Relaxed structures: Fd-3m MgAl2O4(110) on Fm-3m GeTe(110)

1 cell of MgAl2O4(110) on 2 of GeTe(110), with [1-10] along [001]; the film is strained by +4.3% and +4.3% in the plane and −2.0% along its normal. The learned potential PET-MAD placed the film on the substrate, for up to three pairs of terminations. DFT then relaxed up to 6 Å on each side of the interface, with the rest of the substrate held and the rest of the film rigid, and the same atoms of each slab alone.

The interface (28 Al, 22 Ge, 14 Mg, 56 O and 22 Te atoms), relaxed in r2SCAN+rVV10:
142
Lattice="0 5.9447 0 -8.4071 0 0 0 0 56" pbc="T T F"
Te -8.405 2.885 6.643
Te -4.201 2.885 6.643
Ge -8.404 0.172 6.936
Ge -4.2 0.172 6.936
Ge -6.302 3.04 8.53
Ge -2.098 3.04 8.53
Te -6.303 5.878 8.773
Te -2.099 5.878 8.773
Te -4.204 2.919 10.973
Te 0 2.919 10.973
Ge -8.405 0.193 11.056
Ge -4.202 0.193 11.056
Te -6.305 0 13.009
Te -2.102 0 13.009
Ge -6.305 2.972 13.009
Ge -2.102 2.972 13.009
Ge -4.204 0 15.111
Ge 0 0 15.111
Te -4.204 2.972 15.111
Te 0 2.972 15.111
Te -6.305 0 17.213
Te -2.102 0 17.213
Ge -6.305 2.972 17.213
Ge -2.102 2.972 17.213
Ge -4.204 0 19.314
Ge 0 0 19.314
Te -4.204 2.972 19.314
Te 0 2.972 19.314
Te -6.305 0 21.416
Te -2.102 0 21.416
Ge -6.305 2.972 21.416
Ge -2.102 2.972 21.416
Te -0.041 3.023 23.541
Ge -4.044 5.799 23.453
Ge -0.158 5.807 23.454
Te -4.21 3.026 23.581
Te -2.091 0.087 25.419
Ge -2.12 2.796 25.411
Ge -6.605 1.915 26.845
Te -6.775 4.703 27.113
Ge -4.007 5.082 27.989
Ge -0.938 5.104 28.258
Te -4.332 1.825 28.358
Te -0.331 1.799 28.555
O -4.645 4.766 29.718
Al -6.448 4.749 29.859
O -0.022 4.76 29.957
Mg -5.501 1.775 31.014
O -6.63 0.13 31.11
O -6.634 3.423 31.099
Mg -3.211 4.742 31.1
O -1.996 0.337 31.248
Al -0.194 0.209 31.282
O -2.004 3.213 31.264
Al -0.21 3.344 31.262
O -0.145 1.778 32.261
Al -2.322 1.774 32.365
O -8.342 4.744 32.488
O -4.25 1.773 32.559
Al -6.407 4.746 32.553
O -4.487 4.745 32.628
O -6.295 0.126 33.9
Al -4.338 0.29 33.891
O -2.417 0.472 33.899
Mg -7.44 1.775 33.9
O -2.419 3.074 33.906
Al -4.336 3.257 33.892
O -6.294 3.42 33.899
Mg -1.312 4.743 33.907
O -4.234 1.772 35.146
O -4.486 4.746 35.146
Al -2.258 1.772 35.282
Al -6.461 4.745 35.282
O -0.281 1.773 35.417
O -0.031 4.744 35.417
O -6.604 0.119 36.678
Al -0.157 0.286 36.679
O -2.116 0.453 36.678
Mg -5.458 1.774 36.679
O -2.111 3.089 36.678
Al -0.156 3.258 36.678
O -6.607 3.429 36.678
Mg -3.261 4.743 36.678
O -0.282 1.774 37.94
O -0.031 4.745 37.94
Al -2.258 1.772 38.076
Al -6.462 4.745 38.076
O -4.234 1.772 38.211
O -4.485 4.745 38.211
O -6.315 0.116 39.472
Al -4.36 0.286 39.472
O -2.404 0.456 39.472
Mg -7.465 1.771 39.472
O -2.401 3.091 39.472
Al -4.361 3.258 39.472
O -6.319 3.426 39.472
Mg -1.255 4.747 39.473
O -4.234 1.772 40.733
O -4.486 4.746 40.734
Al -2.258 1.772 40.87
Al -6.461 4.745 40.869
O -0.281 1.773 41.005
O -0.031 4.744 41.005
O -6.604 0.119 42.266
Al -0.157 0.286 42.266
O -2.116 0.453 42.265
Mg -5.458 1.774 42.267
O -2.111 3.089 42.265
Al -0.156 3.258 42.266
O -6.607 3.429 42.266
Mg -3.261 4.743 42.266
O -0.282 1.774 43.527
O -0.031 4.745 43.527
Al -2.258 1.772 43.663
Al -6.462 4.745 43.663
O -4.234 1.772 43.799
O -4.485 4.745 43.798
O -6.303 0.137 45.027
O -2.411 0.473 45.045
O -2.412 3.073 45.045
O -6.303 3.408 45.027
Mg -1.344 4.745 45.017
Al -4.317 0.282 45.057
Mg -7.49 1.772 45.073
Al -4.318 3.263 45.057
Al -6.419 4.744 46.332
O -4.501 4.745 46.335
O -4.224 1.773 46.372
O -8.378 4.744 46.415
Al -2.31 1.773 46.631
O -0.212 1.774 46.763
Al -0.254 0.128 47.676
Mg -5.573 1.771 47.731
Al -0.255 3.418 47.677
O -6.679 0.18 47.75
O -2.039 0.321 47.754
O -2.041 3.224 47.754
O -6.673 3.366 47.754
Mg -3.326 4.746 48.093
Al -6.482 4.747 48.939
O -8.318 4.744 49.007
O -4.848 4.757 49.368

The strained slab of Fd-3m MgAl2O4(110) alone (28 Al, 14 Mg and 56 O atoms), relaxed in r2SCAN+rVV10:
98
Lattice="0 5.9447 0 -8.4071 0 0 0 0 33.6" pbc="T T F"
O -4.86 4.76 6.904
O -8.329 4.756 7.26
Al -6.496 4.757 7.327
Mg -3.332 4.757 8.164
O -6.682 0.184 8.524
O -2.05 0.335 8.519
Mg -5.585 1.783 8.541
O -2.05 3.232 8.52
O -6.68 3.384 8.523
Al -0.269 0.136 8.591
Al -0.269 3.431 8.59
O -0.216 1.784 9.508
Al -2.313 1.784 9.643
O -4.235 1.783 9.897
O -8.389 4.755 9.854
Al -6.424 4.756 9.93
O -4.502 4.756 9.938
O -6.307 0.145 11.241
Al -4.324 0.292 11.214
O -2.416 0.486 11.224
Mg -7.492 1.783 11.197
O -2.417 3.081 11.225
Al -4.324 3.275 11.214
O -6.307 3.421 11.241
Mg -1.35 4.755 11.257
O -4.239 1.783 12.473
O -4.49 4.757 12.473
Al -2.263 1.783 12.609
Al -6.466 4.755 12.609
O -0.285 1.783 12.745
O -0.035 4.755 12.745
O -6.609 0.13 14.006
Al -0.162 0.297 14.006
O -2.12 0.464 14.005
Mg -5.463 1.785 14.007
O -2.116 3.099 14.005
Al -0.161 3.269 14.006
O -6.612 3.439 14.006
Mg -3.266 4.754 14.006
O -0.287 1.784 15.267
O -0.035 4.755 15.267
Al -2.262 1.783 15.403
Al -6.466 4.755 15.403
O -4.239 1.782 15.539
O -4.489 4.756 15.538
O -6.319 0.127 16.799
Al -4.364 0.296 16.799
O -2.408 0.467 16.799
Mg -7.469 1.781 16.799
O -2.405 3.102 16.799
Al -4.365 3.269 16.8
O -6.324 3.436 16.799
Mg -1.259 4.757 16.8
O -4.239 1.783 18.061
O -4.49 4.757 18.061
Al -2.263 1.783 18.197
Al -6.466 4.755 18.197
O -0.285 1.783 18.332
O -0.035 4.755 18.332
O -6.609 0.13 19.593
Al -0.162 0.297 19.593
O -2.12 0.464 19.593
Mg -5.463 1.785 19.594
O -2.116 3.099 19.593
Al -0.161 3.269 19.593
O -6.612 3.439 19.593
Mg -3.266 4.754 19.593
O -0.287 1.784 20.855
O -0.035 4.755 20.854
Al -2.262 1.783 20.99
Al -6.466 4.755 20.991
O -4.239 1.782 21.126
O -4.489 4.756 21.126
Mg -1.348 4.755 22.344
O -6.307 0.147 22.354
Al -4.322 0.292 22.384
O -2.415 0.483 22.372
Mg -7.495 1.782 22.401
O -2.416 3.084 22.372
Al -4.322 3.273 22.384
O -6.308 3.418 22.355
O -4.228 1.783 23.7
O -8.383 4.755 23.742
Al -6.424 4.755 23.659
O -4.505 4.756 23.663
Al -2.314 1.783 23.958
O -0.217 1.785 24.09
Al -0.259 0.139 25.003
Al -0.259 3.428 25.005
O -6.683 0.191 25.078
O -2.044 0.332 25.081
Mg -5.577 1.782 25.058
O -2.045 3.235 25.081
O -6.678 3.376 25.082
Mg -3.331 4.757 25.42
O -8.323 4.755 26.334
Al -6.487 4.758 26.266
O -4.852 4.768 26.696
